Relaxed structures from a DFT study of Si on Pd's site paired with one Pd vacancy in PdSi (Pnma)

They can include metastable forms and reference structures, such as a clean host or a free molecule. Learned potentials proposed many of the starting structures, and made any amorphous part.

A periodic cell (Pd46Si49), relaxed in r2SCAN:
95
Lattice="0 -10.3501 6.1305 0 10.3501 6.1305 -11.1664 0 -6.1305" pbc="T T T"
Pd -11.154 0.889 -4.979
Si -10.197 -2.588 -2.627
Si -10.197 0.849 -2.639
Si -10.198 4.34 -2.616
Pd -8.386 -4.309 -1.903
Pd -8.386 -0.867 -1.903
Pd -8.406 2.602 -1.896
Pd -5.6 -0.792 -1.223
Pd -5.598 2.598 -1.194
Si -7.309 -2.588 -0.452
Si -1.838 0.85 -0.476
Si -7.392 -6.04 -0.446
Si -7.392 0.864 -0.446
Si -7.409 4.325 -0.441
Si -9.351 -7.743 0.438
Si -9.334 -4.285 0.432
Si -9.334 -0.891 0.432
Si -9.351 2.567 0.438
Si -3.745 2.57 0.43
Si -9.371 6.037 0.433
Si -3.769 -4.251 0.452
Si -3.769 -0.925 0.452
Pd -5.556 -6.117 1.152
Pd -11.14 -6.034 1.181
Pd -11.143 -2.588 1.167
Pd -11.14 0.858 1.181
Pd -5.556 0.94 1.152
Pd -11.154 4.285 1.151
Pd -5.565 4.286 1.165
Si -5.481 -2.588 1.415
Pd -8.36 -9.481 1.889
Pd -8.356 -6 1.892
Pd -8.273 -2.588 1.86
Pd -8.356 0.824 1.892
Pd -2.771 0.792 1.878
Pd -8.36 4.304 1.889
Pd -2.768 4.3 1.9
Pd -8.379 7.762 1.886
Si -6.576 -7.769 2.627
Si -0.992 -4.33 2.603
Si -0.992 -0.846 2.603
Si -6.576 2.593 2.627
Si -0.986 2.585 2.615
Si -6.562 6.023 2.599
Si -6.562 9.502 2.599
Si -6.503 -4.401 2.666
Si -6.502 -0.776 2.666
Si -4.578 -9.462 3.493
Si -4.603 -6.024 3.489
Si -10.197 -2.588 3.495
Si -10.198 0.834 3.514
Si -4.603 0.848 3.489
Si -10.197 4.325 3.492
Si -4.578 4.286 3.493
Si -4.635 7.762 3.489
Si -4.481 -2.588 3.617
Pd -2.806 -7.721 4.216
Pd -8.391 -4.282 4.225
Pd -2.801 -4.309 4.236
Pd -8.391 -0.894 4.225
Pd -2.801 -0.866 4.236
Pd -2.806 2.545 4.216
Pd -8.406 2.572 4.235
Pd -2.837 6.099 4.226
Pd -2.837 9.425 4.225
Pd -0.022 -7.76 4.947
Pd -5.598 2.576 4.936
Pd -0.022 2.584 4.947
Pd -5.6 5.966 4.907
Pd -5.598 -4.322 4.994
Pd -0.01 -4.307 4.958
Pd -5.598 -0.854 4.994
Pd -0.01 -0.869 4.959
Pd -0.046 6.047 4.969
Si -1.807 -6.038 5.706
Si -7.393 -2.588 5.697
Si -1.814 -2.588 5.678
Si -7.409 0.849 5.689
Si -1.806 0.862 5.706
Si -1.838 4.324 5.655
Si -2.019 7.762 6.004
Si -3.756 -4.329 6.575
Si -9.371 -0.863 6.563
Si -3.756 -0.847 6.575
Si -3.745 2.604 6.561
Pd -5.571 -2.588 7.296
Pd -5.565 0.888 7.295
Pd -0.038 7.762 7.345
Pd -2.776 -2.588 8.003
Pd -2.768 0.874 8.03
Pd -2.771 4.382 8.009
Si -0.986 2.589 8.746
Si -0.989 -4.296 8.774
Si -0.989 -0.88 8.774
Pd -0.046 -0.873 11.1

A periodic cell (Pd46Si49), relaxed in r2SCAN:
95
Lattice="0 -10.3501 6.1305 0 10.3501 6.1305 -11.1664 0 -6.1305" pbc="T T T"
Pd -11.15 0.863 -4.947
Si -10.181 -2.581 -2.637
Si -10.177 0.842 -2.619
Si -10.184 4.316 -2.62
Pd -8.379 -4.268 -1.876
Pd -8.375 -0.898 -1.875
Pd -8.409 2.608 -1.898
Pd -5.596 -0.771 -1.193
Pd -5.605 2.617 -1.194
Si -7.4 -6.044 -0.451
Si -7.252 -2.578 -0.369
Si -7.392 0.877 -0.449
Si -7.39 4.331 -0.449
Si -9.345 -7.762 0.449
Si -9.34 -4.28 0.437
Si -9.355 -0.887 0.421
Si -3.773 -0.76 0.423
Si -9.356 2.567 0.447
Si -3.759 2.659 0.385
Si -9.346 6.059 0.434
Pd -5.561 -6.147 1.145
Pd -11.163 0.813 1.149
Pd -5.546 0.944 1.147
Pd -11.131 -6.016 1.175
Pd -11.139 4.306 1.164
Pd -5.568 4.291 1.182
Si -5.568 -2.615 1.491
Pd -2.755 0.969 1.829
Pd -8.364 -9.516 1.898
Pd -8.342 -5.993 1.884
Pd -8.396 -2.572 1.861
Pd -2.901 -2.542 1.857
Pd -8.342 0.808 1.878
Pd -8.355 4.331 1.892
Pd -2.769 4.337 1.892
Pd -8.347 7.773 1.882
Si -6.583 -7.771 2.634
Si -1.012 -4.312 2.608
Si -1.073 -0.872 2.615
Si -6.583 2.591 2.626
Si -0.969 2.609 2.622
Si -6.547 6.033 2.631
Si -6.54 9.503 2.618
Si -6.48 -4.41 2.689
Si -6.472 -0.79 2.665
Si -4.6 -9.433 3.473
Si -4.619 -5.973 3.497
Si -10.199 -2.579 3.513
Si -10.184 0.851 3.484
Si -4.592 0.878 3.467
Si -10.173 4.332 3.503
Si -4.599 4.279 3.486
Si -4.641 7.763 3.531
Pd -2.797 -7.719 4.202
Pd -2.801 -4.411 4.222
Pd -8.393 -4.287 4.229
Pd -8.355 -0.878 4.233
Pd -8.405 2.565 4.227
Pd -2.811 2.581 4.224
Pd -2.826 9.477 4.243
Si -2.912 -1.069 4.343
Pd -2.829 6.056 4.272
Pd -0.007 -7.759 4.948
Pd -0.004 -4.294 4.948
Pd -0.034 -0.876 4.909
Pd -5.525 -0.832 4.945
Pd -5.608 2.566 4.939
Pd -5.656 -4.327 5.006
Pd -0.026 2.557 4.95
Pd -5.597 5.958 4.954
Pd -0.022 6.039 4.97
Si -1.874 0.789 5.646
Si -1.809 -9.451 5.653
Si -1.782 -6.036 5.688
Si -1.882 -2.703 5.737
Si -7.338 -2.575 5.665
Si -7.386 0.85 5.682
Si -1.808 4.302 5.682
Si -1.841 7.776 5.723
Si -3.783 -4.315 6.527
Si -3.743 2.576 6.543
Si -9.347 -0.875 6.556
Si -3.79 5.983 6.588
Si -3.779 -0.885 6.653
Pd -5.544 -2.587 7.3
Pd -0.018 -2.582 7.298
Pd -5.554 0.895 7.291
Pd -0.009 7.764 7.317
Pd -2.763 0.868 8.026
Pd -2.769 4.306 8.008
Pd -2.781 -2.618 8.074
Si -0.953 2.57 8.733
Si -0.986 -4.311 8.781
Si -0.986 -0.874 8.778
Pd -0.023 -0.844 11.099

A periodic cell (Pd46Si49), relaxed in r2SCAN:
95
Lattice="0 -10.3501 6.1305 0 10.3501 6.1305 -11.1664 0 -6.1305" pbc="T T T"
Pd -11.143 0.875 -4.968
Si -10.191 4.314 -2.65
Si -10.163 -2.538 -2.595
Si -10.179 0.871 -2.633
Si -8.4 -4.405 -1.901
Pd -8.439 -0.788 -1.921
Pd -8.388 2.576 -1.894
Pd -5.614 2.59 -1.171
Pd -5.573 -0.963 -1.078
Si -7.385 -6.056 -0.423
Si -7.365 0.798 -0.444
Si -1.81 0.876 -0.44
Si -7.411 4.321 -0.433
Si -9.354 -7.765 0.42
Si -9.32 -4.268 0.438
Si -9.271 -0.885 0.395
Si -3.701 -0.806 0.448
Si -9.333 2.59 0.433
Si -3.785 2.627 0.435
Si -9.331 6.044 0.435
Si -6.01 -2.607 1.038
Pd -11.139 -5.996 1.134
Pd -11.157 -2.589 1.144
Pd -5.547 -6.073 1.162
Pd -11.139 0.829 1.161
Pd -5.538 0.892 1.163
Pd -11.135 4.313 1.17
Pd -5.588 4.353 1.18
Pd -11.124 7.746 1.192
Pd -8.348 -9.464 1.867
Pd -8.353 -6.059 1.878
Pd -8.391 -2.58 1.861
Pd -2.748 -2.579 1.857
Pd -8.355 0.885 1.883
Pd -2.753 0.929 1.903
Pd -8.357 4.329 1.937
Pd -2.79 4.333 1.889
Pd -8.359 7.815 1.893
Si -6.548 -7.788 2.628
Si -6.567 -4.357 2.601
Si -0.979 -4.313 2.638
Si -6.565 -0.828 2.581
Si -0.969 -0.847 2.622
Si -6.557 2.595 2.624
Si -0.964 2.628 2.617
Si -6.508 6.071 2.701
Si -6.566 9.474 2.707
Si -4.699 -2.592 3.266
Si -4.628 -9.538 3.536
Si -4.626 -6.037 3.504
Si -10.2 -2.595 3.49
Si -10.192 0.845 3.49
Si -4.616 0.862 3.499
Si -10.242 4.281 3.488
Si -4.619 4.359 3.537
Si -4.606 7.769 3.516
Pd -2.817 -7.77 4.236
Pd -8.392 -4.319 4.222
Pd -2.847 -4.312 4.204
Pd -8.39 -0.855 4.211
Pd -2.822 -0.846 4.2
Pd -8.405 2.55 4.236
Pd -2.807 2.592 4.247
Pd -2.802 6.033 4.235
Pd -2.811 9.488 4.239
Pd -5.616 -4.254 4.925
Pd -0.03 -4.309 4.941
Pd -5.61 -0.928 4.907
Pd -0.031 -7.767 4.952
Pd -0.018 -0.852 4.967
Pd -5.607 2.589 4.952
Pd -0.012 2.59 4.958
Pd -0.014 6.029 4.963
Pd -5.567 6.133 5.046
Si -1.839 -6.023 5.679
Si -7.424 -2.582 5.692
Si -1.84 -2.579 5.67
Si -7.382 0.842 5.677
Si -1.815 0.848 5.685
Si -1.808 4.299 5.699
Si -1.793 7.756 5.693
Si -3.785 -4.289 6.54
Si -3.781 -0.89 6.537
Si -9.347 -0.839 6.547
Si -3.781 2.554 6.57
Si -3.692 5.998 6.571
Pd -5.579 -2.578 7.317
Pd -5.568 0.816 7.302
Pd -2.784 -2.592 8.028
Pd -2.793 0.834 8.021
Pd -2.768 4.262 8.034
Si -0.983 2.551 8.737
Si -0.969 -4.304 8.75
Si -0.98 -0.876 8.751
Pd -0.021 -0.872 11.093

A periodic cell (Pd46Si49), relaxed in r2SCAN:
95
Lattice="0 -10.3501 6.1305 0 10.3501 6.1305 -11.1664 0 -6.1305" pbc="T T T"
Pd -11.141 0.851 -4.955
Si -10.17 -2.596 -2.638
Si -10.173 0.83 -2.617
Si -10.216 4.304 -2.636
Pd -8.361 -4.247 -1.86
Pd -8.368 -0.94 -1.868
Pd -8.421 2.575 -1.902
Pd -11.159 -4.311 -1.186
Pd -11.155 -0.877 -1.179
Pd -5.598 -0.765 -1.191
Pd -5.614 2.595 -1.196
Si -1.809 0.866 -0.45
Si -7.407 -6.041 -0.44
Si -7.4 0.847 -0.449
Si -7.488 4.287 -0.437
Si -7.109 -2.603 -0.31
Si -9.34 -7.756 0.444
Si -9.333 -4.284 0.441
Si -9.331 -0.904 0.444
Si -3.793 -0.789 0.418
Si -3.762 2.58 0.421
Si -9.365 6.052 0.416
Si -9.355 2.573 0.46
Pd -5.562 0.957 1.149
Pd -5.582 4.387 1.055
Pd -5.564 -6.124 1.158
Pd -11.13 -6.029 1.166
Pd -11.138 0.849 1.17
Pd -11.158 4.334 1.181
Si -5.534 -2.605 1.655
Pd -2.965 -2.598 1.812
Pd -8.362 -9.517 1.899
Pd -8.345 -6.002 1.904
Pd -8.381 -2.603 1.878
Pd -8.339 0.819 1.884
Pd -2.763 0.846 1.891
Pd -8.352 4.349 1.903
Pd -2.773 4.279 1.894
Pd -8.338 7.745 1.864
Si -6.593 -7.787 2.633
Si -1.041 -4.273 2.628
Si -1.02 -0.898 2.612
Si -6.565 2.63 2.6
Si -0.963 2.586 2.623
Si -6.543 6.047 2.621
Si -6.55 9.516 2.635
Si -6.47 -0.75 2.708
Si -6.507 -4.433 2.755
Si -4.621 4.246 3.42
Si -4.593 -9.437 3.473
Si -4.62 -6.048 3.477
Si -10.217 -2.58 3.489
Si -4.595 0.806 3.508
Si -10.182 0.857 3.495
Si -10.169 4.329 3.512
Si -4.635 7.763 3.536
Pd -2.797 -7.743 4.228
Pd -8.45 -4.324 4.236
Pd -8.395 -0.86 4.224
Pd -2.805 -0.836 4.226
Pd -8.393 2.584 4.222
Pd -2.803 2.559 4.226
Pd -2.827 6.058 4.223
Pd -2.83 9.474 4.235
Pd -2.848 -4.335 4.254
Pd -5.596 2.574 4.929
Pd -5.594 5.906 4.91
Pd -0.058 6.035 4.949
Pd -0.007 -7.762 4.956
Pd -5.664 -0.797 5.021
Pd -0.021 2.576 4.967
Si -5.502 -4.317 5.063
Si -7.368 -2.571 5.64
Si -1.846 -2.574 5.625
Si -1.793 -6.029 5.685
Si -1.803 0.839 5.684
Si -7.398 0.867 5.687
Si -1.819 4.302 5.678
Si -1.848 7.765 5.712
Si -3.776 -0.852 6.516
Si -3.803 5.959 6.542
Si -3.641 -4.304 6.593
Si -9.359 -0.87 6.564
Si -3.753 2.579 6.553
Pd -0.017 -2.593 7.282
Pd -5.565 -2.546 7.315
Pd -5.566 0.899 7.307
Pd 0 7.758 7.305
Pd -2.791 -2.548 8.022
Pd -2.768 0.856 8.014
Pd -2.776 4.324 8.033
Si -1 -4.307 8.745
Si -0.967 2.587 8.745
Si -0.984 -0.868 8.755
Pd -0.028 -0.859 11.09

A periodic cell (Pd46Si49), relaxed in r2SCAN:
95
Lattice="0 -10.3501 6.1305 0 10.3501 6.1305 -11.1664 0 -6.1305" pbc="T T T"
Pd -11.129 0.858 -4.955
Si -10.186 -2.586 -2.646
Si -10.186 0.859 -2.63
Si -10.201 4.316 -2.632
Pd -8.411 2.599 -1.896
Pd -8.335 -4.326 -1.849
Pd -8.335 -0.846 -1.85
Pd -11.155 -4.296 -1.186
Pd -11.155 -0.876 -1.187
Pd -5.594 2.484 -1.21
Si -7.159 -2.586 -0.651
Si -7.364 -6.042 -0.454
Si -7.365 0.869 -0.454
Pd -4.617 -2.586 -0.421
Si -1.799 0.873 -0.443
Si -7.411 4.302 -0.435
Si -9.337 -7.768 0.445
Si -9.323 -4.305 0.425
Si -9.324 -0.868 0.425
Si -3.829 -0.525 0.362
Si -9.337 2.595 0.445
Si -3.766 2.619 0.433
Si -9.353 6.067 0.453
Pd -5.558 4.267 1.084
Pd -5.559 -6.137 1.168
Pd -11.151 -6.016 1.17
Pd -11.154 -2.586 1.16
Pd -11.151 0.843 1.169
Pd -5.56 0.965 1.168
Pd -11.129 4.319 1.176
Si -5.888 -2.586 1.541
Pd -8.379 -2.586 1.828
Pd -2.828 -2.586 1.818
Pd -8.336 -9.518 1.906
Pd -8.367 -6.033 1.89
Pd -8.368 0.86 1.889
Pd -2.744 0.922 1.94
Pd -8.336 4.346 1.906
Pd -2.805 4.328 1.905
Pd -8.336 7.763 1.921
Si -6.574 -7.826 2.639
Si -1.008 -4.298 2.608
Si -1.008 -0.875 2.608
Si -0.96 2.606 2.632
Si -6.574 2.654 2.639
Si -6.556 -4.495 2.67
Si -6.556 -0.677 2.67
Si -6.444 5.983 2.771
Si -6.444 9.544 2.77
Si -4.777 7.761 3.36
Si -4.676 -9.65 3.507
Si -4.621 -6.098 3.517
Si -10.176 -2.586 3.49
Si -10.201 0.861 3.499
Si -4.621 0.925 3.516
Si -10.186 4.319 3.501
Si -4.676 4.476 3.506
Si -4.552 -2.586 3.596
Pd -8.408 -4.319 4.234
Pd -2.824 -4.322 4.217
Pd -8.408 -0.853 4.234
Pd -2.824 -0.85 4.217
Pd -8.411 2.578 4.234
Pd -2.836 6.026 4.239
Pd -2.836 9.501 4.239
Pd -2.793 -7.738 4.26
Pd -2.793 2.565 4.26
Pd -5.612 -4.342 4.944
Pd -5.612 -0.83 4.944
Pd -5.594 2.692 4.92
Pd -0.018 -7.763 4.968
Pd -0.018 2.59 4.968
Pd -0.039 6.042 4.956
Si -1.804 -6.015 5.697
Si -7.436 -2.586 5.693
Si -1.819 -2.586 5.677
Si -1.804 0.842 5.697
Si -7.411 0.876 5.695
Si -1.799 4.304 5.689
Si -1.813 7.764 5.671
Si -3.829 5.703 6.494
Si -3.791 -4.314 6.559
Si -9.353 -0.89 6.584
Si -3.79 -0.859 6.559
Si -3.766 2.559 6.564
Pd -5.574 -2.586 7.205
Pd -5.559 0.911 7.215
Pd -0.011 7.764 7.296
Pd -2.812 -2.587 8.021
Pd -2.805 0.85 8.037
Pd -2.744 4.255 8.071
Si -0.993 -4.299 8.754
Si -0.993 -0.873 8.754
Si -0.96 2.571 8.763
Pd -0.039 -0.865 11.086

A periodic cell (Pd46Si49), relaxed in r2SCAN:
95
Lattice="0 -10.3501 6.1305 0 10.3501 6.1305 -11.1664 0 -6.1305" pbc="T T T"
Pd -11.153 0.866 -4.972
Si -10.198 -2.576 -2.653
Si -10.182 0.884 -2.642
Si -10.208 4.295 -2.633
Pd -8.35 -4.302 -1.876
Pd -8.396 -0.839 -1.917
Pd -8.366 2.606 -1.902
Pd -5.591 -0.993 -1.203
Pd -5.574 2.547 -1.182
Si -7.37 -6.007 -0.477
Si -7.374 -2.592 -0.467
Si -1.829 0.837 -0.453
Si -7.378 0.865 -0.467
Si -7.385 4.321 -0.426
Si -9.336 -7.747 0.434
Si -9.356 -4.307 0.422
Si -9.333 -0.89 0.407
Si -3.785 -0.863 0.424
Si -9.355 2.583 0.436
Si -3.741 2.607 0.417
Si -9.381 6.036 0.456
Pd -11.142 -2.625 1.15
Pd -5.559 0.839 1.131
Pd -5.661 -5.962 1.218
Pd -5.589 -2.564 1.187
Pd -11.112 0.782 1.151
Pd -5.569 4.315 1.163
Si -3.587 -4.74 1.825
Pd -8.352 -9.476 1.884
Pd -8.391 -6.024 1.883
Pd -8.367 -2.594 1.89
Pd -2.772 -2.513 1.895
Pd -8.337 0.847 1.883
Pd -2.772 0.882 1.877
Pd -8.355 4.318 1.89
Pd -2.807 4.384 1.88
Pd -8.351 7.754 1.907
Si -6.538 -7.734 2.627
Si -6.614 -4.265 2.644
Si -0.948 -4.227 2.637
Si -6.548 -0.844 2.626
Si -0.983 -0.849 2.601
Si -6.539 2.591 2.599
Si -0.971 2.626 2.595
Si -6.543 9.497 2.613
Si -6.446 6.013 2.774
Si -4.59 -9.571 3.505
Si -10.202 -2.595 3.494
Si -4.681 -2.514 3.523
Si -10.126 0.815 3.536
Si -4.609 0.933 3.481
Si -10.175 4.304 3.489
Si -4.607 -6.023 3.563
Si -4.473 4.621 3.707
Si -4.501 7.522 3.657
Pd -2.794 -7.776 4.162
Pd -8.372 -0.889 4.246
Pd -2.82 -0.847 4.233
Pd -8.363 2.575 4.229
Pd -2.794 2.649 4.154
Pd -2.785 9.421 4.25
Pd -8.453 -4.306 4.252
Pd -2.857 -4.163 4.261
Pd -0.025 -4.329 4.932
Pd -0.02 -0.854 4.929
Pd -0.003 2.549 4.95
Pd -5.576 2.73 4.919
Pd -0.077 6.019 4.931
Pd -0.009 -7.749 4.995
Pd -5.657 -4.292 4.985
Pd -5.606 -0.777 4.975
Si -1.984 4.584 5.431
Si -1.849 -6.019 5.645
Pd -3.939 6.103 5.63
Si -1.929 7.583 5.638
Si -7.391 -2.591 5.731
Si -1.815 -2.532 5.717
Si -7.388 0.879 5.695
Si -1.811 0.872 5.655
Si -3.731 2.395 6.426
Si -3.802 -4.281 6.574
Si -9.35 -0.874 6.582
Si -3.786 -0.891 6.574
Pd -0.014 7.774 7.25
Pd -0.006 -5.99 7.283
Pd -5.572 -2.6 7.333
Pd -5.548 0.925 7.293
Pd -0.065 4.316 7.318
Si -2.424 3.684 7.83
Pd -2.788 -2.618 8.046
Pd -2.735 0.732 8.033
Si -1.084 -4.314 8.809
Si -0.971 -0.938 8.764
Si -0.749 2.426 8.846
Pd -0.008 -0.864 11.086

A periodic cell (Pd46Si49), relaxed in r2SCAN:
95
Lattice="0 -10.3501 6.1305 0 10.3501 6.1305 -11.1664 0 -6.1305" pbc="T T T"
Pd -11.133 0.86 -4.942
Si -10.17 -2.584 -2.607
Si -10.165 0.874 -2.611
Si -10.18 4.3 -2.611
Pd -8.368 -4.314 -1.875
Pd -8.379 -0.857 -1.882
Pd -8.364 2.606 -1.883
Pd -11.165 -0.852 -1.164
Pd -5.568 2.588 -1.164
Pd -5.589 -0.86 -1.137
Si -7.38 -6.037 -0.416
Si -7.38 -2.593 -0.419
Si -1.804 0.812 -0.404
Si -7.377 0.877 -0.426
Si -7.373 4.308 -0.416
Si -9.345 -7.751 0.453
Si -9.354 -4.313 0.456
Si -9.327 -0.882 0.451
Si -3.75 -0.85 0.487
Si -9.353 2.594 0.458
Si -3.733 2.592 0.452
Si -9.339 6.041 0.461
Pd -11.146 -6.012 1.194
Pd -5.533 -6.02 1.207
Pd -11.132 -2.601 1.192
Pd -5.517 -2.629 1.174
Pd -11.123 0.839 1.185
Pd -5.545 0.868 1.189
Pd -5.543 4.305 1.185
Pd -11.142 7.767 1.165
Pd -8.328 -9.475 1.909
Pd -8.341 -6.031 1.908
Pd -8.322 -2.601 1.911
Pd -2.743 -2.561 1.938
Pd -8.339 0.862 1.905
Pd -2.752 0.899 1.935
Pd -8.375 4.314 1.899
Pd -2.764 4.358 1.914
Pd -8.345 7.766 1.908
Si -6.522 -7.732 2.638
Si -6.527 -4.322 2.64
Si -6.528 -0.883 2.625
Si -0.974 -0.865 2.627
Si -0.95 2.609 2.643
Si -6.545 6.037 2.627
Si -0.986 -4.239 2.668
Si -6.539 2.594 2.653
Si -6.527 9.493 2.654
Si -4.572 -9.509 3.53
Si -4.493 -6.037 3.515
Si -10.164 -2.581 3.508
Si -4.587 -2.579 3.512
Si -10.163 0.86 3.531
Si -4.582 0.876 3.518
Si -10.207 4.315 3.498
Si -4.587 4.309 3.53
Si -4.574 7.764 3.549
Pd -8.367 -0.868 4.246
Pd -8.385 2.594 4.248
Pd -2.793 2.678 4.228
Pd -2.791 -7.823 4.263
Pd -8.372 -4.323 4.259
Pd -2.797 -4.225 4.316
Pd -2.785 -0.841 4.265
Pd -2.785 9.411 4.282
Pd -5.556 6.03 4.931
Pd -0.019 -7.75 4.982
Pd -5.58 -4.323 4.968
Pd -0.017 -4.324 4.974
Pd -11.154 -0.859 4.977
Pd -5.579 -0.838 4.972
Pd -5.579 2.572 4.991
Pd -0.011 2.568 4.994
Pd -0.01 6.048 4.952
Si -1.828 4.508 5.479
Si -1.821 -6.033 5.701
Si -7.359 -2.588 5.701
Si -7.383 0.87 5.711
Si -1.812 0.892 5.707
Si -1.834 7.645 5.661
Si -1.805 -2.538 5.755
Si -3.595 6.13 6.287
Si -3.761 -4.299 6.607
Si -9.324 -0.853 6.585
Si -3.748 -0.881 6.594
Si -3.687 2.505 6.553
Pd -5.538 -2.579 7.32
Pd -5.535 0.891 7.333
Pd -0.139 4.321 7.347
Si -2.846 4.359 7.8
Pd -2.754 -2.637 8.091
Pd -2.74 0.791 8.07
Si -1.057 -4.315 8.844
Si -0.965 -0.897 8.786
Si -0.957 2.506 8.794

A periodic cell (Pd46Si49), relaxed in r2SCAN:
95
Lattice="0 -10.3501 6.1305 0 10.3501 6.1305 -11.1664 0 -6.1305" pbc="T T T"
Pd -11.141 0.856 -4.954
Si -10.178 -2.578 -2.619
Si -10.184 0.881 -2.627
Si -10.193 4.31 -2.631
Pd -8.377 -4.313 -1.856
Pd -8.395 -0.826 -1.911
Pd -8.38 2.6 -1.89
Pd -5.609 -0.962 -1.19
Pd -5.59 2.58 -1.189
Si -7.375 -6.033 -0.467
Si -7.381 -2.59 -0.474
Si -7.374 0.869 -0.454
Si -1.81 0.82 -0.398
Si -7.394 4.323 -0.428
Si -9.349 -7.749 0.415
Si -9.355 -4.316 0.441
Si -9.334 -0.875 0.422
Si -3.796 -0.877 0.435
Si -9.351 6.04 0.444
Si -9.349 2.6 0.456
Si -3.792 2.588 0.481
Pd -5.563 4.333 1.141
Pd -5.56 -5.991 1.192
Pd -11.153 -2.586 1.165
Pd -5.569 -2.647 1.157
Pd -5.566 0.826 1.15
Pd -11.142 0.853 1.173
Pd -11.138 7.766 1.169
Pd -8.347 -9.464 1.882
Pd -8.354 -6.045 1.884
Pd -8.344 -2.586 1.886
Pd -2.773 -2.547 1.898
Pd -2.784 0.846 1.906
Pd -8.356 0.853 1.883
Pd -8.364 4.327 1.895
Pd -2.809 4.323 1.911
Pd -8.337 7.754 1.906
Si -6.54 -7.733 2.626
Si -6.566 -4.32 2.62
Si -0.993 -4.246 2.645
Si -6.552 -0.878 2.628
Si -0.978 -0.865 2.637
Si -6.553 2.59 2.594
Si -0.977 2.589 2.62
Si -6.547 9.502 2.59
Si -6.452 6.046 2.847
Si -4.616 -9.532 3.509
Si -4.502 -6.053 3.505
Si -10.176 -2.592 3.497
Si -4.615 -2.568 3.501
Si -10.189 0.859 3.512
Si -4.638 0.901 3.504
Si -10.199 4.306 3.494
Si -4.671 4.49 3.546
Si -4.678 7.619 3.539
Pd -8.4 -4.324 4.225
Pd -8.391 -0.857 4.242
Pd -2.809 2.538 4.205
Pd -8.394 2.568 4.217
Pd -2.836 6.067 4.222
Pd -2.805 9.509 4.25
Pd -2.82 -7.851 4.304
Pd -2.811 -4.235 4.272
Pd -2.817 -0.862 4.255
Pd -5.597 -4.325 4.92
Pd -0.02 -4.329 4.949
Pd -5.588 2.705 4.941
Pd -0.038 -7.747 4.968
Pd -0.018 -0.85 4.965
Pd -5.609 -0.83 4.957
Pd -0.021 2.595 4.981
Pd -0.038 6.04 4.969
Si -1.809 4.308 5.559
Si -1.854 -6.037 5.69
Si -7.396 -2.605 5.692
Si -1.826 -2.551 5.733
Si -1.826 0.848 5.701
Si -7.378 0.886 5.683
Si -1.835 7.779 5.703
Si -3.849 6.142 6.432
Si -3.728 2.537 6.522
Si -3.78 -4.3 6.574
Si -9.331 -0.866 6.583
Si -3.807 -0.878 6.593
Pd -0.002 -6.035 7.293
Pd -5.566 -2.608 7.267
Pd -5.555 0.929 7.286
Pd -0.094 4.311 7.354
Si -2.89 4.404 7.764
Pd -2.766 0.821 8.033
Pd -2.805 -2.579 8.055
Si -0.974 -4.309 8.749
Si -0.979 -0.878 8.765
Si -0.999 2.526 8.793
Pd -0.005 -0.881 11.099

A periodic cell (Pd46Si49), relaxed in r2SCAN:
95
Lattice="0 -10.3501 6.1305 0 10.3501 6.1305 -11.1664 0 -6.1305" pbc="T T T"
Pd -11.162 0.822 -4.949
Si -10.201 -2.595 -2.646
Si -10.188 0.855 -2.62
Si -10.175 4.329 -2.618
Pd -8.376 -4.277 -1.887
Pd -8.401 -0.891 -1.876
Pd -8.388 2.614 -1.905
Pd -5.608 -0.788 -1.177
Pd -5.595 2.606 -1.198
Si -7.396 0.878 -0.452
Si -7.369 4.343 -0.461
Si -7.399 -6.034 -0.448
Si -7.305 -2.589 -0.389
Si -1.823 0.884 -0.443
Si -9.357 -4.291 0.435
Si -9.37 -0.879 0.425
Si -3.786 -0.79 0.437
Si -9.343 2.577 0.434
Si -3.762 2.611 0.423
Si -9.353 6.055 0.43
Si -9.35 -7.766 0.45
Pd -5.551 -6.12 1.149
Pd -11.162 0.845 1.149
Pd -5.551 0.944 1.149
Pd -5.555 4.34 1.149
Pd -11.126 -6.028 1.191
Pd -11.136 4.294 1.161
Si -5.619 -2.584 1.424
Pd -8.358 -9.501 1.905
Pd -8.338 -5.992 1.883
Pd -8.431 -2.579 1.861
Pd -2.941 -2.565 1.879
Pd -8.355 0.821 1.876
Pd -2.765 0.864 1.904
Pd -8.346 4.326 1.883
Pd -2.753 4.266 1.936
Pd -8.352 7.769 1.892
Si -6.563 -7.789 2.611
Si -0.967 -4.329 2.602
Si -6.514 -0.78 2.644
Si -6.564 2.611 2.623
Si -0.967 2.558 2.636
Si -6.541 6.062 2.608
Si -6.545 9.507 2.629
Si -6.483 -4.387 2.666
Si -1.138 -0.884 2.687
Si -4.609 -9.456 3.471
Si -4.62 -5.998 3.493
Si -10.22 -2.578 3.499
Si -10.191 0.85 3.49
Si -4.62 0.901 3.49
Si -10.165 4.318 3.507
Si -4.592 4.277 3.481
Si -4.618 7.779 3.504
Si -3.914 -2.319 4.105
Pd -2.797 -7.709 4.249
Pd -2.758 -4.431 4.23
Pd -8.367 -4.288 4.229
Pd -8.376 -0.87 4.24
Pd -8.404 2.571 4.226
Pd -2.825 6.049 4.224
Pd -2.801 2.484 4.257
Pd -2.841 9.475 4.261
Pd -0.061 -0.885 4.906
Pd -5.581 -0.827 4.929
Pd -5.61 2.61 4.949
Pd -0.007 2.599 4.95
Pd -5.589 5.967 4.93
Pd -0.009 -7.77 4.958
Pd -0.002 -4.318 4.95
Pd -5.536 -4.202 4.963
Pd -0.024 6.042 4.958
Si -1.885 -2.479 5.612
Si -1.782 -6.051 5.742
Si -7.391 -2.576 5.695
Si -1.872 0.704 5.668
Si -7.405 0.862 5.698
Si -1.818 4.276 5.666
Si -1.849 7.751 5.714
Si -3.628 -0.835 6.34
Si -3.765 5.963 6.541
Si -3.733 -4.333 6.607
Si -9.37 -0.867 6.575
Si -3.742 2.556 6.576
Pd -0.038 -2.569 7.282
Pd -5.548 -2.544 7.302
Pd -5.54 0.856 7.273
Pd -0.029 7.788 7.321
Pd -2.783 -2.537 8.003
Pd -2.758 4.308 8.011
Pd -2.754 0.87 8.092
Si -1.002 -4.293 8.746
Si -0.981 2.566 8.738
Si -0.999 -0.851 8.775
Pd -0.034 -0.856 11.094
